Relaxed structures from a DFT study of these cases:
- MoO2Br2 adsorbed on a full inhibitor layer of acetic acid (bound by AcOH + OH* → C2H3O2* + H2O; 5.4 per nm²) on amorphous Al2O3 with 7.2 OH per nm²
- the reaction [C2H3O2]* + MoO2Br2 → Br* + [C2H3O2]MoO2Br* at a full inhibitor layer of acetic acid (bound by AcOH + OH* → C2H3O2* + H2O; 5.4 per nm²) on amorphous Al2O3 with 7.2 OH per nm²
- the reaction O-H* + MoO2Br2 → O-MoO2Br* + HBr at a full inhibitor layer of acetic acid (bound by AcOH + OH* → C2H3O2* + H2O; 5.4 per nm²) on amorphous Al2O3 with 7.2 OH per nm²
- MoO2Br2 adsorbed on a full inhibitor layer of acetic acid (bound by AcOH + OH* → C2H3O2* + H2O; 5.4 per nm²), less one molecule per cell, on amorphous Al2O3 with 7.2 OH per nm²
- the reaction O-H* + MoO2Br2 → O-MoO2Br* + HBr at a full inhibitor layer of acetic acid (bound by AcOH + OH* → C2H3O2* + H2O; 5.4 per nm²), less one molecule per cell, on amorphous Al2O3 with 7.2 OH per nm²
- the reaction [C2H3O2]* + MoO2Br2 → Br* + [C2H3O2]MoO2Br* at a full inhibitor layer of acetic acid (bound by AcOH + OH* → C2H3O2* + H2O; 5.4 per nm²), less one molecule per cell, on amorphous Al2O3 with 7.2 OH per nm²
- the reaction MoO2Br2 → MoO2Br* + Br* at a full inhibitor layer of acetic acid (bound by AcOH + OH* → C2H3O2* + H2O; 5.4 per nm²), less one molecule per cell, on amorphous Al2O3 with 7.2 OH per nm²

They can include metastable forms and reference structures, such as a clean host or a free molecule. Learned potentials proposed many of the starting structures, and made any amorphous part.

A slab (Al36Br2C10H24MoO68), relaxed in r2SCAN+rVV10 with the first 52 atoms held:
141
Lattice="10.3634 0 0 -0.0736 10.699 0 0 0 30" pbc="T T F"
H 0.559 4.656 6
H 9.607 0.713 6.199
H 5.632 10.403 6.731
O 0.467 5.129 6.829
O 9.748 10.666 6.761
H 9.216 6.821 7.071
O 5.081 10.394 7.52
H 5.85 3.325 7.611
H 1.074 0.032 7.696
O 8.667 6.339 7.703
O 9.895 2.857 7.856
O 7.309 9.059 7.923
O 7.394 1.112 8.008
O 5.21 2.731 8.013
O 2.407 3.369 8.13
Al 9.449 4.684 8.081
Al 1.776 5.05 8.104
O 2.843 6.349 8.106
Al 8.641 10.293 8.097
O 1.708 0.529 8.281
Al 1.059 2.227 8.485
Al 5.694 1.061 8.626
O 7.882 4.029 8.639
O 9.609 8.793 8.656
Al 8.473 2.212 8.85
Al 5.698 9.097 8.78
Al 8.071 7.672 8.858
O 3.776 9.044 9.201
Al 3.864 3.176 9.336
O 0.419 4.942 9.326
O 9.387 0.712 9.424
Al 3.141 7.388 9.432
O 4.031 1.361 9.509
O 6.329 7.542 9.528
Al 2.936 10.63 9.5
O 5.972 10.427 9.972
Al 6.879 4.149 10.114
O 0.801 2.328 10.245
O 5.134 4.168 10.174
Al 10.305 8.272 10.16
O 1.593 7.613 10.329
O 9.011 7.104 10.36
O 7.605 2.534 10.503
O 2.728 4.054 10.619
Al 0.226 0.58 10.739
O 4.096 6.629 10.674
Al 0.954 4.024 10.781
O 1.936 10.629 10.955
O 7.274 5.504 11.122
Al 5.875 6.843 11.183
O 9.971 9.604 11.252
Al 4.009 4.947 11.604
Al 5.897 10.161 11.634
Al 8.889 5.912 11.688
O 10.04 4.515 11.928
Al 8.063 1.856 12.099
Al 1.976 7.295 12.1
O 6.378 8.483 12.13
O 9.754 1.274 12.277
O 4.412 10.596 12.494
O 6.847 0.665 12.565
O 2.434 5.658 12.56
O 5.278 5.937 12.619
Al 2.569 10.395 12.672
O 4.524 3.624 12.788
O 0.309 7.476 12.752
Al 10.049 9.129 12.92
O 2.885 8.532 13.007
O 2.335 1.437 13.222
O 7.703 3.201 13.198
O 8.567 5.911 13.436
O 0.892 10.182 13.574
Al 0.472 1.188 13.818
Al 3.509 2.578 13.763
Al 6.055 3.446 13.754
Al 9.496 4.302 13.787
Al 6.916 8.538 13.858
O 8.694 8.581 13.923
Al 5.429 0.37 13.998
O 0.221 2.895 14.328
Al 2.106 5.41 14.295
Al 5.086 6.114 14.31
O 5.112 2.028 14.494
Al 9.655 6.97 14.468
O 0.399 5.52 14.592
O 5.492 7.787 14.642
H 1.539 3.333 14.656
O 2.519 3.722 14.703
Al 3.638 8.311 14.658
O 6.673 10.086 14.714
O 3.435 6.425 14.869
O 4.014 10.13 14.927
O 6.069 4.798 14.996
O 9.351 0.928 15.143
O 8.696 3.957 15.481
H 3.341 10.589 15.462
O 0.357 7.995 15.611
Al 7.959 10.673 15.728
O 1.82 1.021 15.797
O 8.288 6.714 15.804
Al 9.628 2.532 15.934
Al 7.545 5.122 15.964
O 2.472 8.529 16.034
C 1.269 8.365 16.388
H 8.279 7.221 16.659
O 6.925 1.008 16.76
C 1.753 1.795 16.776
O 0.726 2.534 17.012
O 8.486 9.56 16.952
H 3.666 1.188 17.527
O 8.557 2.302 17.507
C 7.412 1.804 17.63
H 3.315 2.933 17.615
C 2.896 1.929 17.731
O 7.054 5.044 17.698
O 1.266 5.579 17.76
C 0.966 8.711 17.808
H 0.647 9.757 17.83
C 8.256 9.008 18.103
O 8.011 7.808 18.194
H 0.17 8.091 18.204
O 9.149 5.012 18.336
H 1.86 8.606 18.417
H 5.948 2.998 18.569
C 7.936 5.133 18.632
H 2.542 1.853 18.76
C 6.573 2.136 18.818
H 8.971 0.094 19.147
H 5.914 1.308 19.066
Mo 0.697 5.163 19.297
C 8.349 9.87 19.329
H 7.206 2.405 19.661
H 7.336 10.116 19.658
C 7.475 5.371 20.023
H 6.392 5.434 20.073
O 0.203 6.561 20.098
H 8.819 9.301 20.13
Br 10.291 2.997 20.341
Br 2.915 4.808 20.331
H 7.923 6.306 20.362
H 7.858 4.58 20.671

A slab (Al36C10H24O66), relaxed in r2SCAN+rVV10 with the first 52 atoms held:
136
Lattice="10.3634 0 0 -0.0736 10.699 0 0 0 27.5" pbc="T T F"
H 0.559 4.656 6
H 9.607 0.713 6.199
H 5.632 10.403 6.731
O 0.467 5.129 6.829
O 9.748 10.666 6.761
H 9.216 6.821 7.071
O 5.081 10.394 7.52
H 5.85 3.325 7.611
H 1.074 0.032 7.696
O 8.667 6.339 7.703
O 9.895 2.857 7.856
O 7.309 9.059 7.923
O 7.394 1.112 8.008
O 5.21 2.731 8.013
O 2.407 3.369 8.13
Al 9.449 4.684 8.081
Al 1.776 5.05 8.104
O 2.843 6.349 8.106
Al 8.641 10.293 8.097
O 1.708 0.529 8.281
Al 1.059 2.227 8.485
Al 5.694 1.061 8.626
O 7.882 4.029 8.639
O 9.609 8.793 8.656
Al 8.473 2.212 8.85
Al 5.698 9.097 8.78
Al 8.071 7.672 8.858
O 3.776 9.044 9.201
Al 3.864 3.176 9.336
O 0.419 4.942 9.326
O 9.387 0.712 9.424
Al 3.141 7.388 9.432
O 4.031 1.361 9.509
O 6.329 7.542 9.528
Al 2.936 10.63 9.5
O 5.972 10.427 9.972
Al 6.879 4.149 10.114
O 0.801 2.328 10.245
O 5.134 4.168 10.174
Al 10.305 8.272 10.16
O 1.593 7.613 10.329
O 9.011 7.104 10.36
O 7.605 2.534 10.503
O 2.728 4.054 10.619
Al 0.226 0.58 10.739
O 4.096 6.629 10.674
Al 0.954 4.024 10.781
O 1.936 10.629 10.955
O 7.274 5.504 11.122
Al 5.875 6.843 11.183
O 9.971 9.604 11.252
Al 4.009 4.947 11.604
Al 5.89 10.165 11.64
Al 8.897 5.91 11.682
O 10.039 4.506 11.928
Al 8.058 1.854 12.098
Al 1.968 7.301 12.1
O 6.375 8.488 12.136
O 9.748 1.281 12.269
O 2.43 5.661 12.547
O 4.41 10.587 12.523
O 6.849 0.658 12.576
O 5.27 5.942 12.621
O 0.286 7.459 12.718
Al 2.56 10.395 12.677
O 4.532 3.614 12.779
Al 10.047 9.118 12.92
O 2.862 8.532 13.039
O 2.331 1.436 13.223
O 7.716 3.195 13.21
O 8.562 5.894 13.426
O 0.88 10.19 13.562
Al 0.456 1.193 13.797
Al 3.514 2.571 13.758
Al 6.059 3.443 13.757
Al 9.469 4.288 13.79
Al 6.905 8.544 13.866
O 8.687 8.576 13.927
Al 5.43 0.357 14.032
O 0.232 2.903 14.323
Al 2.098 5.406 14.269
Al 5.082 6.116 14.315
O 5.113 2.024 14.5
Al 9.626 6.952 14.455
H 1.53 3.332 14.625
O 0.393 5.515 14.601
O 5.477 7.794 14.647
O 2.518 3.725 14.682
Al 3.624 8.317 14.697
O 6.695 10.09 14.752
O 3.419 6.423 14.874
O 6.07 4.793 14.978
O 4.016 10.122 14.976
O 9.395 0.94 15.146
O 8.704 3.954 15.516
O 0.437 7.997 15.451
H 3.333 10.609 15.481
Al 8.02 10.666 15.736
O 1.918 1.033 15.835
O 8.256 6.7 15.786
Al 9.683 2.547 15.955
Al 7.519 5.096 16.019
O 2.479 8.48 16.142
C 1.279 8.14 16.37
H 8.037 7.317 16.521
O 7.036 1.032 16.798
C 1.849 1.857 16.769
O 0.81 2.577 16.993
O 8.643 9.64 17.027
H 3.511 3.014 17.331
H 3.742 1.277 17.597
O 8.684 2.3 17.569
C 7.543 1.796 17.686
C 3.026 2.093 17.668
O 6.854 5.009 17.658
C 0.874 7.95 17.795
H 0.055 7.235 17.877
O 7.291 8.091 17.87
C 8.038 9.047 18.025
H 0.535 8.92 18.166
H 1.727 7.634 18.391
H 5.961 2.817 18.605
O 8.835 5.515 18.563
H 2.701 2.248 18.696
C 7.633 5.352 18.673
C 6.72 2.086 18.895
H 6.209 1.185 19.229
C 8.369 9.556 19.402
H 8.853 10.531 19.379
H 7.333 2.514 19.684
H 6.413 6.541 19.893
H 9.043 8.834 19.869
C 6.894 5.564 19.964
H 7.463 9.583 20.006
H 6.112 4.822 20.109
H 7.588 5.567 20.801

A slab (Al36C10H24O66), relaxed in r2SCAN+rVV10 with the first 52 atoms held:
136
Lattice="10.3634 0 0 -0.0736 10.699 0 0 0 27.5" pbc="T T F"
H 0.559 4.656 6
H 9.607 0.713 6.199
H 5.632 10.403 6.731
O 0.467 5.129 6.829
O 9.748 10.666 6.761
H 9.216 6.821 7.071
O 5.081 10.394 7.52
H 5.85 3.325 7.611
H 1.074 0.032 7.696
O 8.667 6.339 7.703
O 9.895 2.857 7.856
O 7.309 9.059 7.923
O 7.394 1.112 8.008
O 5.21 2.731 8.013
O 2.407 3.369 8.13
Al 9.449 4.684 8.081
Al 1.776 5.05 8.104
O 2.843 6.349 8.106
Al 8.641 10.293 8.097
O 1.708 0.529 8.281
Al 1.059 2.227 8.485
Al 5.694 1.061 8.626
O 7.882 4.029 8.639
O 9.609 8.793 8.656
Al 8.473 2.212 8.85
Al 5.698 9.097 8.78
Al 8.071 7.672 8.858
O 3.776 9.044 9.201
Al 3.864 3.176 9.336
O 0.419 4.942 9.326
O 9.387 0.712 9.424
Al 3.141 7.388 9.432
O 4.031 1.361 9.509
O 6.329 7.542 9.528
Al 2.936 10.63 9.5
O 5.972 10.427 9.972
Al 6.879 4.149 10.114
O 0.801 2.328 10.245
O 5.134 4.168 10.174
Al 10.305 8.272 10.16
O 1.593 7.613 10.329
O 9.011 7.104 10.36
O 7.605 2.534 10.503
O 2.728 4.054 10.619
Al 0.226 0.58 10.739
O 4.096 6.629 10.674
Al 0.954 4.024 10.781
O 1.936 10.629 10.955
O 7.274 5.504 11.122
Al 5.875 6.843 11.183
O 9.971 9.604 11.252
Al 4.009 4.947 11.604
Al 5.891 10.173 11.639
Al 8.894 5.905 11.675
O 10.04 4.509 11.927
Al 8.073 1.853 12.104
Al 1.973 7.305 12.101
O 6.373 8.49 12.129
O 9.76 1.271 12.287
O 2.431 5.661 12.543
O 4.415 10.592 12.526
O 6.849 0.666 12.574
O 5.271 5.947 12.617
O 0.293 7.474 12.731
Al 2.563 10.403 12.673
O 4.531 3.629 12.798
Al 10.045 9.136 12.921
O 2.874 8.533 13.036
O 2.348 1.439 13.226
O 7.722 3.203 13.208
O 8.565 5.907 13.418
O 0.893 10.187 13.56
Al 3.521 2.575 13.771
Al 6.07 3.456 13.765
Al 9.464 4.288 13.789
Al 0.478 1.182 13.863
Al 6.903 8.549 13.852
O 8.687 8.586 13.931
Al 5.441 0.367 14.029
O 0.19 2.894 14.342
Al 2.104 5.393 14.261
Al 5.078 6.118 14.308
Al 9.656 6.954 14.42
O 5.128 2.033 14.511
O 0.405 5.515 14.589
H 1.53 3.323 14.672
O 2.509 3.714 14.702
O 5.484 7.791 14.652
Al 3.632 8.325 14.692
O 6.686 10.084 14.744
O 3.418 6.42 14.868
O 6.083 4.818 14.974
O 4.019 10.129 14.981
O 9.33 0.913 15.172
O 0.454 8.008 15.444
H 3.298 10.595 15.445
O 8.692 4.007 15.504
O 1.745 0.987 15.735
O 8.32 6.726 15.805
Al 8.026 10.55 15.775
Al 9.586 2.54 15.944
Al 7.52 5.15 16.022
O 2.496 8.469 16.141
C 1.331 8.006 16.342
H 8.271 7.477 16.428
C 1.635 1.646 16.795
O 8.377 9.187 16.902
O 7.097 0.802 16.971
O 0.69 2.479 17.013
H 3.539 0.983 17.547
O 8.517 2.424 17.505
O 6.778 5.092 17.638
C 7.506 1.732 17.742
H 0.104 6.892 17.71
C 1.034 7.454 17.698
C 2.632 1.471 17.898
H 1.86 6.813 18.006
C 8.899 9.537 18.076
O 9.642 10.493 18.194
H 2.859 2.437 18.348
H 0.985 8.283 18.408
O 8.742 5.468 18.629
H 2.162 0.852 18.666
H 5.873 2.668 18.672
C 7.533 5.315 18.694
C 6.696 2.01 18.965
H 8.755 7.65 19.084
C 8.455 8.689 19.229
H 7.363 8.706 19.275
H 6.27 1.088 19.357
H 7.301 2.517 19.712
H 5.906 4.772 20.005
C 6.774 5.427 19.989
H 6.41 6.454 20.075
H 8.875 9.07 20.156
H 7.433 5.227 20.831

A slab (Al36C10H24O66), relaxed in r2SCAN+rVV10 with the first 52 atoms held:
136
Lattice="10.3634 0 0 -0.0736 10.699 0 0 0 27.5" pbc="T T F"
H 0.559 4.656 6
H 9.607 0.713 6.199
H 5.632 10.403 6.731
O 0.467 5.129 6.829
O 9.748 10.666 6.761
H 9.216 6.821 7.071
O 5.081 10.394 7.52
H 5.85 3.325 7.611
H 1.074 0.032 7.696
O 8.667 6.339 7.703
O 9.895 2.857 7.856
O 7.309 9.059 7.923
O 7.394 1.112 8.008
O 5.21 2.731 8.013
O 2.407 3.369 8.13
Al 9.449 4.684 8.081
Al 1.776 5.05 8.104
O 2.843 6.349 8.106
Al 8.641 10.293 8.097
O 1.708 0.529 8.281
Al 1.059 2.227 8.485
Al 5.694 1.061 8.626
O 7.882 4.029 8.639
O 9.609 8.793 8.656
Al 8.473 2.212 8.85
Al 5.698 9.097 8.78
Al 8.071 7.672 8.858
O 3.776 9.044 9.201
Al 3.864 3.176 9.336
O 0.419 4.942 9.326
O 9.387 0.712 9.424
Al 3.141 7.388 9.432
O 4.031 1.361 9.509
O 6.329 7.542 9.528
Al 2.936 10.63 9.5
O 5.972 10.427 9.972
Al 6.879 4.149 10.114
O 0.801 2.328 10.245
O 5.134 4.168 10.174
Al 10.305 8.272 10.16
O 1.593 7.613 10.329
O 9.011 7.104 10.36
O 7.605 2.534 10.503
O 2.728 4.054 10.619
Al 0.226 0.58 10.739
O 4.096 6.629 10.674
Al 0.954 4.024 10.781
O 1.936 10.629 10.955
O 7.274 5.504 11.122
Al 5.875 6.843 11.183
O 9.971 9.604 11.252
Al 4.009 4.947 11.604
Al 5.874 10.17 11.632
Al 8.894 5.907 11.678
O 10.04 4.522 11.911
Al 8.05 1.87 12.088
Al 2 7.296 12.11
O 6.397 8.508 12.115
O 9.723 1.269 12.236
O 4.416 10.62 12.541
O 6.846 0.667 12.555
O 2.446 5.639 12.569
O 5.264 5.941 12.63
O 4.532 3.581 12.747
O 0.327 7.47 12.743
Al 2.565 10.431 12.7
Al 10.068 9.121 12.924
O 2.879 8.571 13.025
O 7.718 3.214 13.186
O 2.344 1.45 13.38
O 8.598 5.913 13.43
O 0.874 10.236 13.546
Al 0.413 1.244 13.733
Al 6.071 3.486 13.729
Al 3.567 2.586 13.83
Al 9.476 4.289 13.784
Al 6.943 8.596 13.838
Al 5.531 0.409 14
O 8.723 8.562 13.951
O 0.138 2.897 14.239
Al 2.146 5.378 14.3
Al 5.099 6.153 14.341
Al 9.709 6.935 14.446
O 5.188 2.051 14.514
O 0.45 5.502 14.622
O 5.52 7.841 14.588
Al 3.677 8.354 14.659
O 6.788 10.146 14.737
O 2.89 3.849 14.88
O 6.105 4.823 14.939
O 3.424 6.506 14.852
O 4.115 10.162 14.949
O 9.519 0.882 15.246
O 0.54 8.021 15.425
O 8.704 4.004 15.518
Al 8.113 10.597 15.801
Al 9.72 2.589 15.897
H 2.852 3.768 15.895
O 8.474 6.659 15.901
H 3.919 10.41 15.857
Al 7.513 5.153 16.015
O 2.555 8.594 16.121
C 1.399 8.114 16.333
H 8.247 7.496 16.353
O 0.91 2.756 16.793
O 8.353 9.164 16.866
O 7.223 0.92 16.953
O 5.782 6.525 17.112
O 2.632 3.969 17.426
O 8.79 2.375 17.545
C 1.466 3.574 17.609
O 6.972 4.775 17.707
H 0.177 7.083 17.748
C 1.098 7.658 17.724
C 7.731 1.758 17.779
C 6.008 5.628 17.932
H 1.935 7.058 18.084
C 8.623 9.292 18.16
H 10.159 4.59 18.446
H 1.005 8.532 18.374
H 8.414 7.182 18.566
O 9.175 10.27 18.625
H 5.956 2.194 18.843
C 0.674 4.042 18.798
H 4.313 4.861 18.894
C 8.141 8.143 19.004
H 7.049 8.175 19.028
C 7.001 1.974 19.06
C 5.196 5.446 19.172
H 0.293 3.178 19.342
H 1.279 4.676 19.441
H 4.853 6.412 19.539
H 7.04 1.044 19.631
H 7.45 2.785 19.624
H 5.752 4.909 19.938
H 8.537 8.228 20.012

A slab (Al36Br2C10H24MoO68), relaxed in r2SCAN+rVV10 with the first 52 atoms held:
141
Lattice="10.3634 0 0 -0.0736 10.699 0 0 0 30" pbc="T T F"
H 0.559 4.656 6
H 9.607 0.713 6.199
H 5.632 10.403 6.731
O 0.467 5.129 6.829
O 9.748 10.666 6.761
H 9.216 6.821 7.071
O 5.081 10.394 7.52
H 5.85 3.325 7.611
H 1.074 0.032 7.696
O 8.667 6.339 7.703
O 9.895 2.857 7.856
O 7.309 9.059 7.923
O 7.394 1.112 8.008
O 5.21 2.731 8.013
O 2.407 3.369 8.13
Al 9.449 4.684 8.081
Al 1.776 5.05 8.104
O 2.843 6.349 8.106
Al 8.641 10.293 8.097
O 1.708 0.529 8.281
Al 1.059 2.227 8.485
Al 5.694 1.061 8.626
O 7.882 4.029 8.639
O 9.609 8.793 8.656
Al 8.473 2.212 8.85
Al 5.698 9.097 8.78
Al 8.071 7.672 8.858
O 3.776 9.044 9.201
Al 3.864 3.176 9.336
O 0.419 4.942 9.326
O 9.387 0.712 9.424
Al 3.141 7.388 9.432
O 4.031 1.361 9.509
O 6.329 7.542 9.528
Al 2.936 10.63 9.5
O 5.972 10.427 9.972
Al 6.879 4.149 10.114
O 0.801 2.328 10.245
O 5.134 4.168 10.174
Al 10.305 8.272 10.16
O 1.593 7.613 10.329
O 9.011 7.104 10.36
O 7.605 2.534 10.503
O 2.728 4.054 10.619
Al 0.226 0.58 10.739
O 4.096 6.629 10.674
Al 0.954 4.024 10.781
O 1.936 10.629 10.955
O 7.274 5.504 11.122
Al 5.875 6.843 11.183
O 9.971 9.604 11.252
Al 4.009 4.947 11.604
Al 5.879 10.183 11.644
Al 8.89 5.899 11.674
O 10.051 4.527 11.917
Al 8.067 1.863 12.098
Al 2.011 7.306 12.114
O 6.389 8.508 12.115
O 9.746 1.268 12.264
O 6.861 0.663 12.564
O 2.461 5.652 12.582
O 5.265 5.949 12.619
O 4.43 10.6 12.598
Al 2.569 10.451 12.673
O 4.53 3.604 12.755
O 0.342 7.488 12.758
Al 10.078 9.147 12.925
O 2.896 8.579 13.028
O 2.361 1.494 13.238
O 7.716 3.218 13.183
O 8.592 5.893 13.429
O 0.907 10.238 13.538
Al 6.068 3.476 13.723
Al 0.474 1.247 13.796
Al 3.556 2.594 13.825
Al 9.511 4.277 13.78
Al 6.951 8.607 13.832
O 8.723 8.553 13.911
Al 5.525 0.392 14.063
O 0.178 2.908 14.272
Al 2.146 5.383 14.309
Al 5.073 6.162 14.309
Al 9.693 6.949 14.402
O 5.184 2.054 14.49
O 0.449 5.534 14.617
O 5.529 7.836 14.595
Al 3.706 8.396 14.653
O 6.805 10.136 14.751
O 2.899 3.865 14.886
O 6.086 4.847 14.935
O 3.416 6.541 14.88
O 4.153 10.152 15.115
O 9.519 0.908 15.284
O 0.454 8.063 15.444
O 8.713 4 15.497
O 1.994 0.93 15.751
Al 8.099 10.64 15.844
Al 9.749 2.614 15.945
H 2.848 3.813 15.909
Al 7.55 5.165 15.903
O 8.428 6.702 15.863
O 2.461 8.695 16.057
H 8.273 7.546 16.344
C 1.378 8.011 16.268
Mo 3.227 0.174 16.657
O 7.186 1.027 16.875
O 0.81 3.111 16.887
O 8.385 9.185 16.885
O 4.183 1.455 17.164
O 5.725 6.646 17.153
O 2.691 4.102 17.434
H 0.425 6.549 17.485
H 2.216 6.551 17.53
C 1.317 7.171 17.488
H 5.244 7.497 17.55
O 8.766 2.419 17.574
O 6.888 4.881 17.609
C 1.558 3.675 17.743
C 7.678 1.823 17.75
C 5.983 5.678 17.965
C 8.559 9.296 18.203
Br 4.842 9.213 18.273
H 8.65 7.124 18.384
H 1.338 7.832 18.359
Br 1.652 10.583 18.634
H 5.871 2.318 18.712
O 8.764 10.354 18.756
H 4.311 4.91 18.891
C 6.886 2.034 18.99
C 8.445 8.011 18.98
C 1.047 3.797 19.148
H 0.004 4.117 19.138
C 5.201 5.482 19.198
H 7.42 7.958 19.358
H 6.819 1.076 19.507
H 1.063 2.8 19.596
H 7.355 2.779 19.627
H 4.865 6.437 19.602
H 1.661 4.473 19.739
H 9.114 8.053 19.838
H 5.762 4.902 19.925

A slab (Al36BrC10H23MoO68), relaxed in r2SCAN+rVV10 with the first 52 atoms held:
139
Lattice="10.3634 0 0 -0.0736 10.699 0 0 0 30" pbc="T T F"
H 0.559 4.656 6
H 9.607 0.713 6.199
H 5.632 10.403 6.731
O 0.467 5.129 6.829
O 9.748 10.666 6.761
H 9.216 6.821 7.071
O 5.081 10.394 7.52
H 5.85 3.325 7.611
H 1.074 0.032 7.696
O 8.667 6.339 7.703
O 9.895 2.857 7.856
O 7.309 9.059 7.923
O 7.394 1.112 8.008
O 5.21 2.731 8.013
O 2.407 3.369 8.13
Al 9.449 4.684 8.081
Al 1.776 5.05 8.104
O 2.843 6.349 8.106
Al 8.641 10.293 8.097
O 1.708 0.529 8.281
Al 1.059 2.227 8.485
Al 5.694 1.061 8.626
O 7.882 4.029 8.639
O 9.609 8.793 8.656
Al 8.473 2.212 8.85
Al 5.698 9.097 8.78
Al 8.071 7.672 8.858
O 3.776 9.044 9.201
Al 3.864 3.176 9.336
O 0.419 4.942 9.326
O 9.387 0.712 9.424
Al 3.141 7.388 9.432
O 4.031 1.361 9.509
O 6.329 7.542 9.528
Al 2.936 10.63 9.5
O 5.972 10.427 9.972
Al 6.879 4.149 10.114
O 0.801 2.328 10.245
O 5.134 4.168 10.174
Al 10.305 8.272 10.16
O 1.593 7.613 10.329
O 9.011 7.104 10.36
O 7.605 2.534 10.503
O 2.728 4.054 10.619
Al 0.226 0.58 10.739
O 4.096 6.629 10.674
Al 0.954 4.024 10.781
O 1.936 10.629 10.955
O 7.274 5.504 11.122
Al 5.875 6.843 11.183
O 9.971 9.604 11.252
Al 4.009 4.947 11.604
Al 5.88 10.165 11.636
Al 8.894 5.903 11.674
O 10.038 4.52 11.907
Al 8.062 1.867 12.085
Al 1.998 7.293 12.111
O 6.412 8.504 12.11
O 9.733 1.264 12.241
O 6.859 0.659 12.551
O 2.442 5.639 12.563
O 5.267 5.945 12.626
O 4.426 10.59 12.586
O 0.328 7.476 12.743
Al 2.558 10.435 12.698
O 4.524 3.593 12.756
Al 10.068 9.125 12.922
O 2.876 8.576 13.032
O 7.733 3.219 13.169
O 2.375 1.431 13.428
O 8.593 5.921 13.421
O 0.875 10.234 13.551
Al 6.087 3.491 13.712
Al 0.4 1.238 13.767
Al 9.466 4.283 13.784
Al 6.957 8.587 13.833
Al 3.584 2.595 13.863
Al 5.555 0.408 14.008
O 8.736 8.563 13.96
O 0.139 2.898 14.248
Al 2.145 5.369 14.296
Al 5.108 6.14 14.338
Al 9.713 6.927 14.435
O 5.228 2.052 14.474
O 0.447 5.499 14.604
O 5.517 7.843 14.569
Al 3.703 8.326 14.634
O 6.787 10.128 14.737
O 3.433 6.496 14.828
O 2.889 3.852 14.896
O 6.117 4.818 14.923
O 4.122 10.168 15.096
O 9.492 0.899 15.239
O 0.612 7.986 15.411
O 8.687 4.019 15.504
Al 8.108 10.597 15.812
Al 9.699 2.609 15.915
H 2.798 3.845 15.913
O 8.505 6.667 15.901
Al 7.506 5.177 16.023
O 2.614 8.535 16.14
H 8.279 7.508 16.35
C 1.411 8.109 16.351
Mo 3.408 0.062 16.734
O 1.735 0.258 16.674
O 0.833 2.948 16.834
O 7.181 0.906 16.928
O 3.995 1.632 16.899
O 8.356 9.161 16.868
O 5.846 6.506 17.011
O 2.435 4.357 17.365
O 8.729 2.373 17.535
C 1.313 3.868 17.585
O 6.979 4.775 17.722
C 7.666 1.757 17.758
H 0.143 7.187 17.776
C 1.049 7.788 17.755
C 6.017 5.638 17.885
H 1.879 7.266 18.231
C 8.558 9.303 18.178
H 0.883 8.726 18.294
H 9.909 4.747 18.379
H 8.349 7.191 18.585
O 9.071 10.292 18.657
H 5.865 2.197 18.762
C 0.484 4.326 18.752
H 4.275 4.918 18.791
Br 4.08 9.725 18.812
C 6.904 1.979 19.016
H 6.963 8.185 18.994
C 8.056 8.154 19.007
C 5.143 5.518 19.085
H 1.019 5.061 19.348
H 0.206 3.462 19.357
H 4.779 6.501 19.38
H 6.917 1.049 19.587
H 7.34 2.788 19.592
H 5.66 5.021 19.904
H 8.416 8.246 20.028
